Relaxed structures from a DFT study of Zn on Si's site in Si3N4 (P63/m)

They can include metastable forms and reference structures, such as a clean host or a free molecule. Learned potentials proposed many of the starting structures, and made any amorphous part.

A periodic cell (N96Si71Zn, net moment 2 μB), relaxed in HSE06:
168
Lattice="0 -13.1593 0 11.3963 -6.5797 0 -3.7988 6.5797 11.6104" pbc="T T T"
N 8.618 -15.337 0.74
Si 5.386 -14.676 0.731
Si 10.02 -14.315 0.747
N 5.194 -12.956 0.731
N 1.364 -11.197 0.728
Si -0.215 -10.491 0.732
Si 7.379 -10.493 0.73
N 0.001 -8.778 0.737
N 7.599 -8.777 0.724
N 4.812 -8.745 0.722
Si 1.588 -8.097 0.724
Si 9.184 -8.1 0.728
Si 6.222 -7.738 0.713
N 1.399 -6.37 0.713
N 9 -6.376 0.733
N 5.174 -4.608 0.712
Si 3.588 -3.911 0.72
N 1.017 -2.178 0.722
N 3.798 -2.197 0.724
Si 2.421 -1.157 0.73
N 8.963 -11.206 0.768
N 10.374 -17.569 2.182
Si 7.806 -15.833 2.189
N 6.226 -15.124 2.179
N 2.389 -13.366 2.177
N 9.993 -13.37 2.195
Si 5.173 -12.005 2.18
Si 2.207 -11.643 2.174
Si 9.801 -11.647 2.197
N 3.793 -10.964 2.172
N 6.571 -10.985 2.187
Si 4.008 -9.25 2.169
N 2.424 -8.543 2.174
N 10.024 -8.543 2.179
N 6.2 -6.788 2.16
Si 1.376 -5.425 2.169
Si 8.972 -5.428 2.183
Si 6.003 -5.067 2.16
N -0.005 -4.387 2.164
N 2.775 -4.408 2.162
N 7.594 -4.388 2.196
Si 0.208 -2.671 2.175
N 8.616 -15.34 3.64
Si 5.385 -14.678 3.629
Si 10.02 -14.319 3.639
N 5.199 -12.956 3.629
N 1.374 -11.188 3.623
N 8.964 -11.197 3.644
Si -0.211 -10.491 3.63
Si 7.383 -10.492 3.63
N 0 -8.779 3.635
N 4.818 -8.751 3.618
N 7.6 -8.778 3.622
Si 1.587 -8.096 3.623
Si 9.187 -8.098 3.628
Si 6.224 -7.735 3.607
N 1.396 -6.376 3.619
N 8.999 -6.371 3.638
N 5.164 -4.625 3.588
Si 3.581 -3.912 3.621
N 1.014 -2.169 3.622
N 3.799 -2.195 3.622
Si 2.42 -1.156 3.627
N 2.709 -4.357 5.044
Si 5.179 -12.013 5.081
Si 2.219 -11.639 5.066
N 3.806 -10.966 5.066
N 6.58 -10.992 5.084
Si 4.003 -9.254 5.061
N 2.428 -8.541 5.072
N -1.392 -6.782 5.082
N 6.213 -6.797 5.059
Si 1.361 -5.419 5.067
Si 8.975 -5.422 5.088
Si -1.597 -5.064 5.086
Si 5.968 -5.065 5.065
N -0.019 -4.384 5.078
Si 0.215 -2.675 5.074
Si 7.799 -2.661 5.09
N -1.369 -1.967 5.075
N 6.225 -1.954 5.08
N 2.383 -0.2 5.072
N -1.013 2.172 5.088
N 7.59 -4.384 5.152
N 5.068 -4.58 6.366
N 8.624 -15.29 6.524
N 5.205 -12.957 6.533
N 1.406 -11.17 6.516
N 8.968 -11.21 6.541
Si -0.173 -10.481 6.52
Si 7.391 -10.512 6.533
N 0.017 -8.768 6.532
N 4.808 -8.762 6.517
N 7.616 -8.796 6.507
Si 1.605 -8.084 6.528
Si 9.199 -8.111 6.525
Si 6.225 -7.791 6.471
Si -1.351 -7.72 6.531
N 1.409 -6.365 6.525
N 9.015 -6.382 6.538
Si 3.554 -3.894 6.5
N 1.005 -2.16 6.528
N 3.774 -2.171 6.532
Si 5.369 -1.531 6.53
Si 2.406 -1.138 6.529
Si 5.178 -12.015 7.985
N 3.809 -10.965 7.982
N 6.578 -10.986 7.986
Si 4.015 -9.256 7.983
N 2.442 -8.534 7.982
N 6.249 -6.95 7.983
N -1.385 -6.784 7.987
Si 1.388 -5.414 7.981
Si -1.582 -5.064 7.988
Zn 5.95 -4.989 7.983
N -0.002 -4.385 7.982
N 2.76 -4.376 7.981
N 7.775 -4.314 7.985
Si 0.215 -2.675 7.979
Si 7.835 -2.57 7.986
N -1.377 -1.977 7.981
N 6.226 -1.959 7.984
N 2.368 -0.188 7.977
Si -2.3 1.134 7.981
Si 2.217 1.53 7.977
N -0.915 2.138 7.98
Si 7.391 -10.512 9.439
N 0.017 -8.767 9.435
N 4.808 -8.763 9.449
Si 1.606 -8.084 9.436
Si -1.351 -7.719 9.444
N 1.409 -6.365 9.437
N -2.429 -4.631 9.435
N 1.005 -2.159 9.43
N 3.775 -2.172 9.427
Si -2.198 -1.531 9.438
Si 5.369 -1.531 9.438
Si 2.406 -1.139 9.425
N -2.382 0.198 9.425
N 5.205 0.202 9.436
N 1.407 1.99 9.437
Si -0.173 2.679 9.439
N -2.772 4.45 9.448
N 7.616 -8.797 9.461
Si 6.225 -7.792 9.494
Si 3.555 -3.895 9.462
N 5.068 -4.58 9.6
N 7.59 -4.383 10.816
Si 5.18 -12.014 10.889
N 3.807 -10.967 10.9
N 6.58 -10.993 10.89
Si 4.003 -9.255 10.905
N 2.429 -8.541 10.892
N -1.393 -6.781 10.895
N 6.211 -6.798 10.906
Si 1.36 -5.419 10.895
Si -1.597 -5.063 10.891
Si 5.968 -5.065 10.901
N -0.02 -4.383 10.883
N 2.709 -4.357 10.917
Si 0.215 -2.674 10.884
Si 7.801 -2.66 10.881
N -1.371 -1.968 10.888
N 6.226 -1.953 10.888
N 2.386 -0.2 10.88
Si -2.42 1.158 10.874
Si 2.22 1.519 10.885
N -1.013 2.173 10.87

A periodic cell (N96Si71Zn, charge -1, net moment 1 μB), relaxed in HSE06:
168
Lattice="0 -13.1593 0 11.3963 -6.5797 0 -3.7988 6.5797 11.6104" pbc="T T T"
N 8.619 -15.339 0.737
Si 5.391 -14.675 0.727
Si 10.017 -14.309 0.723
N 5.196 -12.955 0.728
N 1.363 -11.196 0.727
Si -0.218 -10.487 0.729
Si 7.384 -10.493 0.727
N -0.001 -8.775 0.742
N 7.599 -8.776 0.721
N 4.812 -8.745 0.725
Si 1.586 -8.098 0.724
Si 9.185 -8.099 0.728
Si 6.22 -7.737 0.72
N 1.405 -6.37 0.717
N 8.996 -6.376 0.736
N 5.173 -4.606 0.717
Si 3.589 -3.908 0.722
N 1.018 -2.177 0.723
N 3.801 -2.194 0.726
Si 2.422 -1.156 0.729
N 8.966 -11.204 0.768
N 10.373 -17.568 2.182
Si 7.809 -15.832 2.184
N 6.228 -15.121 2.177
N 2.387 -13.365 2.177
N 9.993 -13.371 2.187
Si 5.173 -12.003 2.177
Si 2.206 -11.64 2.173
Si 9.8 -11.649 2.194
N 3.793 -10.963 2.169
N 6.572 -10.986 2.184
Si 4.01 -9.248 2.173
N 2.425 -8.543 2.175
N 10.024 -8.542 2.179
N 6.197 -6.789 2.168
Si 1.378 -5.424 2.17
Si 8.971 -5.428 2.184
Si 6.003 -5.068 2.165
N -0.004 -4.387 2.167
N 2.776 -4.404 2.165
N 7.594 -4.387 2.197
Si 0.208 -2.672 2.175
N 8.617 -15.338 3.637
Si 5.387 -14.676 3.627
Si 10.02 -14.318 3.631
N 5.194 -12.955 3.624
N 1.372 -11.186 3.621
N 8.964 -11.197 3.642
Si -0.213 -10.488 3.629
Si 7.382 -10.489 3.631
N 0.002 -8.776 3.634
N 4.819 -8.754 3.62
N 7.597 -8.776 3.616
Si 1.591 -8.096 3.627
Si 9.184 -8.099 3.63
Si 6.221 -7.729 3.631
N 1.399 -6.375 3.621
N 9.003 -6.371 3.638
N 5.166 -4.623 3.589
Si 3.586 -3.912 3.625
N 1.013 -2.169 3.623
N 3.799 -2.193 3.624
Si 2.419 -1.155 3.629
N 2.707 -4.353 5.046
Si 5.177 -12.014 5.08
Si 2.216 -11.634 5.066
N 3.802 -10.971 5.058
N 6.58 -11.003 5.079
Si 4.015 -9.257 5.072
N 2.432 -8.543 5.074
N -1.391 -6.784 5.077
N 6.204 -6.791 5.076
Si 1.362 -5.417 5.069
Si 8.978 -5.424 5.092
Si -1.599 -5.064 5.087
Si 5.968 -5.062 5.077
N -0.02 -4.384 5.079
N 7.595 -4.382 5.147
Si 0.211 -2.673 5.076
Si 7.8 -2.662 5.089
N -1.371 -1.97 5.074
N 6.23 -1.941 5.077
N 2.371 -0.196 5.071
N -1.013 2.177 5.086
N 5.083 -4.51 6.353
N 8.622 -15.291 6.524
N 5.197 -12.957 6.532
N 1.402 -11.165 6.515
N 8.965 -11.216 6.539
Si -0.18 -10.48 6.524
Si 7.387 -10.502 6.53
N 0.018 -8.766 6.532
N 4.824 -8.785 6.512
N 7.614 -8.805 6.488
Si 1.61 -8.085 6.53
Si 9.183 -8.117 6.527
Si 6.229 -7.751 6.544
Si -1.353 -7.721 6.529
N 1.411 -6.364 6.526
N 9.04 -6.383 6.531
Si 3.559 -3.879 6.499
N 1 -2.159 6.529
N 3.764 -2.155 6.534
Si 5.366 -1.531 6.529
Si 2.395 -1.13 6.532
Si 5.177 -12.011 7.984
N 3.807 -10.963 7.982
N 6.582 -10.997 7.985
Si 4.034 -9.246 7.983
N 2.445 -8.534 7.982
N 6.241 -6.93 7.983
N -1.384 -6.784 7.985
Si 1.393 -5.41 7.981
Si -1.587 -5.064 7.986
Zn 5.906 -5.043 7.983
N -0.003 -4.385 7.982
N 2.763 -4.37 7.981
N 7.757 -4.319 7.984
Si 0.206 -2.672 7.981
Si 7.827 -2.581 7.985
N -1.383 -1.982 7.982
N 6.227 -1.947 7.983
N 2.351 -0.179 7.979
Si -2.321 1.125 7.982
Si 2.218 1.54 7.978
N -0.928 2.141 7.981
Si 7.386 -10.501 9.44
N 0.018 -8.766 9.436
Si 1.61 -8.085 9.434
Si 6.228 -7.751 9.421
Si -1.353 -7.72 9.441
N 1.41 -6.365 9.436
N -2.432 -4.636 9.434
N 1 -2.158 9.432
N 3.764 -2.156 9.425
Si -2.214 -1.537 9.438
Si 5.366 -1.532 9.437
Si 2.396 -1.13 9.427
N -2.356 0.197 9.433
N 5.198 0.202 9.437
N 1.403 1.994 9.44
Si -0.179 2.679 9.438
N -2.774 4.449 9.445
N 4.824 -8.786 9.454
N 7.613 -8.805 9.479
Si 3.559 -3.88 9.463
N 5.084 -4.509 9.614
N 7.596 -4.382 10.822
Si 5.177 -12.015 10.889
N 3.803 -10.972 10.907
N 6.58 -11.003 10.893
Si 4.015 -9.259 10.893
N 2.433 -8.543 10.89
N -1.394 -6.782 10.895
N 6.203 -6.792 10.89
Si 1.361 -5.416 10.892
Si -1.6 -5.062 10.888
Si 5.969 -5.062 10.89
N -0.021 -4.383 10.883
N 2.707 -4.355 10.916
Si 0.21 -2.672 10.885
Si 7.8 -2.661 10.88
N -1.372 -1.97 10.891
N 6.23 -1.941 10.89
N 2.375 -0.198 10.886
Si -2.417 1.157 10.873
Si 2.217 1.523 10.888
N -1.013 2.179 10.875

A periodic cell (N96Si71Zn, charge -2), relaxed in HSE06:
168
Lattice="0 -13.1593 0 11.3963 -6.5797 0 -3.7988 6.5797 11.6104" pbc="T T T"
N 8.688 -15.386 0.695
Si 5.417 -14.685 0.713
Si 10.033 -14.323 0.72
N 5.194 -12.948 0.72
N 1.372 -11.186 0.72
N 8.962 -11.195 0.721
Si -0.21 -10.489 0.728
Si 7.379 -10.479 0.719
N 0.018 -8.777 0.727
N 7.591 -8.765 0.71
N 4.814 -8.736 0.719
Si 1.597 -8.097 0.723
Si 9.179 -8.103 0.728
Si 6.218 -7.721 0.724
N 1.381 -6.382 0.713
N 9.018 -6.381 0.726
N 5.164 -4.636 0.721
Si 3.589 -3.91 0.734
N 1.016 -2.178 0.738
N 3.803 -2.199 0.698
Si 2.431 -1.159 0.743
N 6.307 -15.221 1.991
Si 7.823 -15.853 2.148
N 3.782 -10.937 2.132
N 10.395 -17.583 2.18
N 2.36 -13.358 2.178
N 9.98 -13.374 2.175
Si 5.168 -11.995 2.192
Si 9.79 -11.651 2.177
Si 2.213 -11.64 2.175
N 6.57 -10.95 2.157
Si 4.007 -9.243 2.171
N 9.992 -8.576 2.173
N 2.43 -8.522 2.176
N 6.196 -6.78 2.175
Si 1.363 -5.435 2.169
Si 8.992 -5.446 2.185
Si 6.015 -5.04 2.182
N 2.779 -4.468 2.159
N -0.017 -4.393 2.173
N 7.626 -4.421 2.185
Si 0.188 -2.674 2.182
N 8.627 -15.369 3.63
Zn 5.42 -14.732 3.628
Si 9.998 -14.33 3.63
N 5.179 -12.811 3.629
N 1.383 -11.176 3.629
N 8.95 -11.204 3.629
Si -0.204 -10.49 3.63
Si 7.36 -10.493 3.629
N -0.002 -8.776 3.627
N 7.587 -8.775 3.632
N 4.812 -8.743 3.625
Si 1.582 -8.092 3.624
Si 9.18 -8.12 3.634
Si 6.216 -7.725 3.627
N 1.372 -6.377 3.625
N 9.04 -6.399 3.632
N 5.159 -4.631 3.629
Si 3.558 -3.918 3.627
N 3.618 -2.273 3.627
N 0.92 -2.128 3.632
Si 2.391 -1.178 3.63
Si 5.168 -11.995 5.066
Si 2.212 -11.639 5.084
N 6.571 -10.95 5.102
N 3.781 -10.937 5.123
Si 4.007 -9.242 5.08
N 2.43 -8.521 5.07
N -1.418 -6.795 5.085
N 6.197 -6.78 5.08
Si 1.363 -5.435 5.082
Si 8.993 -5.446 5.078
Si -1.606 -5.071 5.08
Si 6.016 -5.041 5.075
N 2.778 -4.467 5.094
N -0.017 -4.392 5.082
N 7.626 -4.422 5.079
Si 0.189 -2.674 5.081
Si 7.823 -2.694 5.113
N -1.404 -1.996 5.098
N 2.36 -0.199 5.081
N -1.002 2.156 5.081
N 6.307 -2.062 5.266
N 5.194 -12.948 6.539
N 1.371 -11.186 6.538
N 8.963 -11.194 6.537
Si -0.211 -10.488 6.534
Si 7.379 -10.481 6.54
N 0.017 -8.776 6.525
N 4.815 -8.736 6.53
Si 1.596 -8.095 6.522
Si 9.18 -8.105 6.544
Si -1.365 -7.743 6.541
Si 6.217 -7.723 6.529
N 1.378 -6.379 6.537
N 9.021 -6.383 6.539
N 5.164 -4.636 6.536
Si 3.589 -3.909 6.52
N 1.015 -2.175 6.526
Si 5.417 -1.526 6.544
Si 2.433 -1.157 6.517
N 8.688 -15.388 6.566
N 7.592 -8.767 6.557
N 3.804 -2.198 6.556
Si 5.173 -12.012 7.98
N 3.797 -10.962 7.997
N 6.576 -10.984 7.993
Si 4.014 -9.25 7.978
N 2.434 -8.539 7.965
N -1.406 -6.784 7.989
N 6.2 -6.782 7.987
Si 1.374 -5.423 7.98
Si -1.592 -5.062 7.984
Si 6.006 -5.059 7.98
N -0.004 -4.382 7.979
N 2.777 -4.408 7.979
N 7.596 -4.386 7.989
Si 0.216 -2.67 7.978
Si 7.811 -2.666 7.989
N -1.371 -1.973 7.99
N 6.237 -1.951 8.033
N 2.388 -0.205 7.978
Si -2.421 1.156 7.981
Si 2.209 1.519 7.982
N -1.013 2.164 7.986
Si 7.385 -10.491 9.439
N 0.003 -8.772 9.416
N 4.827 -8.755 9.424
N 7.602 -8.775 9.443
Si 1.594 -8.091 9.413
Si -1.376 -7.734 9.442
Si 6.222 -7.734 9.433
N 1.397 -6.369 9.425
N -2.426 -4.613 9.435
N 5.167 -4.616 9.434
Si 3.584 -3.905 9.428
N 1.023 -2.17 9.43
N 3.802 -2.192 9.442
Si -2.206 -1.519 9.437
Si 2.427 -1.15 9.428
N -2.393 0.204 9.431
N 5.197 0.21 9.446
N 1.372 1.967 9.433
Si -0.211 2.673 9.436
N -2.772 4.401 9.449
Si 5.393 -1.513 9.452
N 2.437 -8.529 10.834
Si 5.173 -12.001 10.892
N 3.796 -10.962 10.889
N 6.584 -10.994 10.887
Si 4.011 -9.244 10.883
N -1.411 -6.786 10.891
N 6.196 -6.784 10.882
Si 1.376 -5.432 10.89
Si -1.588 -5.063 10.888
Si 6.005 -5.061 10.884
N -0.001 -4.383 10.868
N 2.775 -4.401 10.876
N 7.594 -4.385 10.884
Si 0.218 -2.673 10.881
Si 7.812 -2.67 10.896
N -1.364 -1.962 10.883
N 6.226 -1.972 10.9
N 2.397 -0.201 10.878
Si -2.423 1.155 10.882
Si 2.207 1.523 10.887
N -1.019 2.168 10.883

A periodic cell (N96Si71Zn, net moment 2 μB), relaxed in DD-r2SCAN (24.8% exact exchange):
168
Lattice="0 -13.1054 0 11.3496 -6.5527 0 -3.7832 6.5527 11.5686" pbc="T T T"
N 8.58 -15.274 0.737
Si 5.362 -14.613 0.728
Si 9.977 -14.258 0.747
N 5.172 -12.9 0.729
N 1.36 -11.152 0.725
Si 7.351 -10.45 0.728
Si -0.212 -10.448 0.73
N 0 -8.742 0.735
N 4.789 -8.71 0.72
N 7.567 -8.741 0.721
Si 1.58 -8.061 0.722
Si 9.145 -8.064 0.726
Si 6.194 -7.708 0.71
N 1.392 -6.342 0.711
N 8.963 -6.347 0.73
N 5.154 -4.59 0.709
Si 3.575 -3.895 0.717
N 1.01 -2.171 0.72
N 3.782 -2.188 0.721
Si 2.408 -1.154 0.727
N 8.927 -11.162 0.766
N 10.332 -17.496 2.175
Si 7.77 -15.767 2.181
N 6.198 -15.061 2.172
N 2.378 -13.313 2.169
N 9.951 -13.318 2.189
Si 5.152 -11.953 2.172
Si 2.198 -11.597 2.167
Si 9.761 -11.601 2.19
N 3.777 -10.919 2.165
N 6.545 -10.938 2.18
Si 3.988 -9.211 2.161
N 2.411 -8.507 2.167
N 9.98 -8.507 2.171
N 6.174 -6.762 2.151
Si 1.371 -5.4 2.162
Si 8.935 -5.404 2.175
Si 5.978 -5.048 2.152
N -0.006 -4.369 2.158
N 2.765 -4.388 2.154
N 7.562 -4.369 2.186
Si 0.204 -2.66 2.167
N 8.577 -15.278 3.627
Si 5.361 -14.615 3.616
Si 9.976 -14.263 3.627
N 5.177 -12.9 3.616
N 8.928 -11.153 3.631
N 1.369 -11.143 3.611
Si -0.209 -10.449 3.617
Si 7.355 -10.449 3.618
N -0.001 -8.744 3.623
N 4.796 -8.716 3.605
N 7.568 -8.742 3.609
Si 1.578 -8.06 3.611
Si 9.147 -8.062 3.615
Si 6.196 -7.704 3.592
N 1.389 -6.347 3.607
N 8.961 -6.343 3.625
N 5.144 -4.608 3.575
Si 3.568 -3.896 3.608
N 1.007 -2.161 3.61
N 3.783 -2.186 3.609
Si 2.407 -1.153 3.614
Si 2.211 -11.593 5.048
N 3.79 -10.92 5.049
Si 3.983 -9.214 5.043
N 6.188 -6.771 5.04
Si 1.356 -5.394 5.049
Si 5.943 -5.045 5.048
N 2.699 -4.338 5.026
Si 5.159 -11.961 5.063
N 6.554 -10.945 5.067
N 2.415 -8.505 5.055
N -1.387 -6.757 5.064
Si 8.937 -5.397 5.069
Si -1.59 -5.045 5.068
N -0.02 -4.366 5.061
N 7.557 -4.366 5.133
Si 0.211 -2.663 5.056
Si 7.763 -2.651 5.071
N -1.367 -1.958 5.056
N 6.196 -1.944 5.062
N 2.373 -0.2 5.054
N -1.008 2.163 5.071
N 5.046 -4.563 6.341
Si 6.199 -7.765 6.44
N 8.586 -15.23 6.501
N 5.183 -12.902 6.51
N 8.933 -11.165 6.518
N 1.402 -11.125 6.492
Si 7.363 -10.469 6.51
Si -0.17 -10.438 6.496
N 7.585 -8.76 6.487
N 0.016 -8.732 6.509
N 4.785 -8.723 6.495
Si 9.16 -8.076 6.502
Si 1.596 -8.048 6.505
Si -1.348 -7.691 6.508
N 8.974 -6.354 6.515
N 1.402 -6.337 6.502
Si 3.542 -3.879 6.477
N 0.998 -2.152 6.504
N 3.757 -2.162 6.509
Si 5.344 -1.522 6.505
Si 2.393 -1.136 6.505
N 2.357 -0.189 7.948
Si 2.209 1.522 7.948
Si 5.158 -11.963 7.956
N 3.793 -10.919 7.953
N 6.552 -10.94 7.958
Si 3.994 -9.217 7.954
N 2.428 -8.498 7.954
N 6.214 -6.922 7.954
N -1.381 -6.759 7.959
Si 1.384 -5.389 7.953
Si -1.576 -5.046 7.959
Zn 5.922 -4.958 7.954
N -0.003 -4.367 7.954
N 2.749 -4.355 7.952
N 7.744 -4.297 7.956
Si 0.211 -2.663 7.951
Si 7.8 -2.553 7.957
N -1.374 -1.967 7.953
N 6.197 -1.952 7.955
Si -2.283 1.126 7.953
N -0.909 2.13 7.951
Si 7.363 -10.469 9.405
N 7.584 -8.761 9.423
N 0.016 -8.731 9.402
N 4.785 -8.724 9.414
Si 1.597 -8.048 9.402
Si -1.348 -7.69 9.411
N 1.402 -6.337 9.403
N -2.417 -4.612 9.401
Si 3.542 -3.879 9.428
N 0.998 -2.152 9.397
N 3.758 -2.162 9.393
Si -2.19 -1.523 9.404
Si 5.344 -1.522 9.405
Si 2.394 -1.136 9.391
N -2.376 0.199 9.391
N 5.183 0.204 9.403
N 1.402 1.981 9.403
Si -0.17 2.668 9.406
N -2.764 4.429 9.414
Si 6.199 -7.765 9.468
N 5.047 -4.563 9.568
N -0.021 -4.365 10.844
N 7.557 -4.365 10.778
Si 0.21 -2.662 10.845
Si 7.764 -2.65 10.843
N -1.368 -1.958 10.849
N 6.197 -1.944 10.849
N 2.376 -0.201 10.841
Si -2.412 1.156 10.836
Si 2.211 1.511 10.845
N -1.008 2.164 10.831
Si 5.159 -11.962 10.85
N 3.791 -10.921 10.859
N 6.554 -10.945 10.85
Si 3.983 -9.216 10.866
N 2.416 -8.505 10.853
N -1.389 -6.756 10.856
N 6.186 -6.772 10.869
Si 1.355 -5.394 10.856
Si -1.59 -5.045 10.852
Si 5.944 -5.045 10.862
N 2.699 -4.338 10.878

A periodic cell (N96Si71Zn, charge -1, net moment 1 μB), relaxed in DD-r2SCAN (24.8% exact exchange):
168
Lattice="0 -13.1054 0 11.3496 -6.5527 0 -3.7832 6.5527 11.5686" pbc="T T T"
N 8.582 -15.278 0.734
Si 5.368 -14.613 0.724
Si 9.975 -14.253 0.721
N 5.175 -12.9 0.725
N 1.36 -11.152 0.725
Si 7.357 -10.451 0.724
Si -0.214 -10.445 0.727
N -0.001 -8.74 0.739
N 4.79 -8.712 0.722
N 7.569 -8.74 0.719
Si 1.579 -8.062 0.722
Si 9.147 -8.064 0.726
Si 6.193 -7.708 0.718
N 1.399 -6.342 0.715
N 8.96 -6.348 0.733
N 5.154 -4.589 0.714
Si 3.577 -3.893 0.72
N 1.012 -2.17 0.721
N 3.785 -2.186 0.723
Si 2.41 -1.154 0.727
N 8.931 -11.16 0.765
N 10.333 -17.495 2.174
Si 7.774 -15.767 2.176
N 6.201 -15.059 2.17
N 2.378 -13.313 2.17
N 9.952 -13.319 2.179
Si 5.154 -11.953 2.17
Si 2.198 -11.596 2.165
Si 9.762 -11.604 2.186
N 3.778 -10.919 2.161
N 6.548 -10.94 2.176
Si 3.991 -9.21 2.166
N 2.413 -8.508 2.168
N 9.981 -8.507 2.171
N 6.172 -6.764 2.16
Si 1.374 -5.4 2.163
Si 8.936 -5.404 2.176
Si 5.98 -5.05 2.157
N -0.004 -4.369 2.161
N 2.767 -4.385 2.158
N 7.563 -4.369 2.187
Si 0.205 -2.661 2.168
N 8.58 -15.277 3.624
Si 5.364 -14.614 3.614
Si 9.978 -14.262 3.618
N 5.173 -12.901 3.611
N 8.93 -11.153 3.629
N 1.368 -11.141 3.608
Si -0.209 -10.446 3.616
Si 7.354 -10.447 3.618
N 0.002 -8.741 3.622
N 4.798 -8.72 3.607
N 7.567 -8.741 3.603
Si 1.583 -8.061 3.614
Si 9.146 -8.064 3.617
Si 6.194 -7.7 3.617
N 1.394 -6.347 3.609
N 8.966 -6.343 3.624
N 5.147 -4.606 3.576
Si 3.574 -3.897 3.612
N 1.007 -2.162 3.61
N 3.784 -2.184 3.611
Si 2.407 -1.153 3.616
Si 2.208 -11.59 5.048
N 3.787 -10.926 5.041
N 2.7 -4.335 5.028
Si 5.157 -11.962 5.061
N 6.555 -10.957 5.061
Si 3.997 -9.219 5.054
N 2.42 -8.508 5.056
N -1.386 -6.759 5.059
N 6.179 -6.766 5.057
Si 1.359 -5.393 5.052
Si 8.942 -5.4 5.072
Si -1.591 -5.046 5.068
Si 5.946 -5.044 5.059
N -0.019 -4.367 5.061
N 7.565 -4.365 5.127
Si 0.207 -2.663 5.058
Si 7.765 -2.652 5.07
N -1.367 -1.961 5.055
N 6.202 -1.934 5.059
N 2.362 -0.198 5.053
N -1.006 2.169 5.067
N 5.064 -4.494 6.329
N 8.585 -15.231 6.5
N 5.176 -12.901 6.508
N 8.931 -11.172 6.516
N 1.399 -11.122 6.492
Si 7.359 -10.459 6.506
Si -0.176 -10.438 6.5
N 4.802 -8.75 6.489
N 7.583 -8.77 6.466
N 0.017 -8.731 6.509
Si 1.603 -8.05 6.507
Si 9.144 -8.082 6.503
Si -1.349 -7.692 6.506
Si 6.202 -7.721 6.52
N 9.003 -6.355 6.507
N 1.405 -6.337 6.503
Si 3.548 -3.865 6.477
N 0.994 -2.152 6.506
N 3.749 -2.147 6.51
Si 5.343 -1.522 6.505
Si 2.384 -1.128 6.509
Si 2.21 1.531 7.949
Si 5.158 -11.96 7.955
N 6.557 -10.951 7.956
N 3.792 -10.918 7.953
Si 4.015 -9.208 7.954
N 2.433 -8.499 7.954
N 6.216 -6.904 7.954
N -1.379 -6.76 7.957
Si 1.389 -5.386 7.953
Si -1.579 -5.047 7.958
Zn 5.879 -5.027 7.954
N -0.003 -4.368 7.953
N 2.754 -4.352 7.953
N 7.727 -4.301 7.955
Si 0.203 -2.661 7.952
Si 7.792 -2.565 7.956
N -1.379 -1.973 7.954
N 6.198 -1.939 7.954
N 2.342 -0.182 7.951
Si -2.305 1.117 7.954
N -0.922 2.133 7.952
Si 7.358 -10.459 9.406
N 4.802 -8.751 9.42
N 7.582 -8.769 9.444
N 0.018 -8.73 9.402
Si 1.603 -8.05 9.4
Si -1.349 -7.692 9.408
Si 6.201 -7.721 9.388
N 1.404 -6.337 9.402
N -2.42 -4.619 9.4
Si 3.549 -3.865 9.429
N 0.994 -2.151 9.398
N 3.749 -2.148 9.392
Si -2.206 -1.529 9.404
Si 5.343 -1.523 9.404
Si 2.384 -1.129 9.393
N -2.347 0.198 9.4
N 5.177 0.204 9.403
N 1.399 1.984 9.406
Si -0.176 2.667 9.404
N -2.765 4.428 9.411
N 5.065 -4.493 9.58
Si -1.592 -5.044 10.848
N -0.021 -4.366 10.844
N 7.565 -4.364 10.784
Si 0.207 -2.662 10.846
Si 7.765 -2.652 10.842
N 2.366 -0.2 10.847
Si -2.406 1.154 10.835
Si 2.209 1.514 10.848
N -1.006 2.171 10.836
Si 5.157 -11.964 10.85
N 6.555 -10.957 10.853
N 3.788 -10.927 10.867
Si 3.996 -9.22 10.854
N 2.421 -8.507 10.851
N -1.388 -6.757 10.855
N 6.178 -6.767 10.851
Si 1.358 -5.392 10.853
Si 5.947 -5.044 10.851
N 2.699 -4.337 10.876
N -1.369 -1.961 10.852
N 6.202 -1.933 10.85
